Crystal record: Cu2CrSe4 (Aem2)

Cu2CrSe4 was derived from Cu2CrSe4 (I-42m; itself a constructed crystal) by rearranging the Cr and Cu atoms into a pattern of space group Aem2.

VASP relaxed the cell in rev-vdW-DF2, with PBE PAW potentials (Cr_pv, Cu, Se), a 500 eV cutoff, Gaussian smearing of 0.1 eV.

Computing times, on virtual CPUs of a shared Intel Xeon server
Method | k-points | One run
rev-vdW-DF2 (VASP) | 5×5×4 | not given
r2SCAN+rVV10 (VASP) | 5×5×4 | not given
mBEEF (VASP) | 5×5×4 | not given
HSE06 (VASP) | 3×3×3 | not given
PBEsol+DMFT (w2dynamics) | 6×6×4 | 23 min on 16 CPUs
One run is the wall time to compute the 14-atom cell from scratch, at fixed geometry with those k-points, plus any analysis of its bands, orbitals and charges, which differs between methods. DMFT's k-points and times are for primitive cells, which can have fewer atoms, and one run covers its bands and all the iterations of its loop.

The density of states is a broadened average over interpolated bands, and can be 20% or more from the value at the Fermi level itself. The spins were started parallel, and another order may lie lower. In rev-vdW-DF2 another ordering, of space group Fmm2, lies 135 meV/atom lower.

Orthorhombic, Aem2 (No. 39), with a = 7.514 Å, b = 7.243 Å, c = 10.907 Å
Cu 4c (0.240, 1/4, 0.7596), 4a (0, 0, 0.2633)
Cr 4b (1/2, 0, 0.2278)
Se 8d (0.251, 0.013, 0.1149), 4c (0.480, 1/4, 0.3649), 4c (0.006, 1/4, 0.4046)

Formation energy (eV/atom): rev-vdW-DF2 gives −0.119
Spin moment per atom (μB): rev-vdW-DF2 gives 0.12
Volume per atom (Å³): rev-vdW-DF2 gives 21.20
Density of states within 0.4 eV of E_F (states/eV per atom): rev-vdW-DF2 gives 0.59

It has no band gap in rev-vdW-DF2, and the states at the Fermi level are mainly Se p, Cu d and Cr d. Dynamical mean-field theory (PBEsol+DMFT in w2dynamics; U = 4.5 eV and J = 0.7 eV on Cr d; U = 9.4 eV and J = 0.98 eV on Cu d; a static U of 3 eV on Se p) describes the paramagnet at 600 K. Such results depend on U and J, and some true Mott insulators stay metals. The paramagnet is a metal whose quasiparticles are damped, so its mass enhancement is rough. It has a mass enhancement of 2.2 and unscreened d moments of up to 1.1 μB.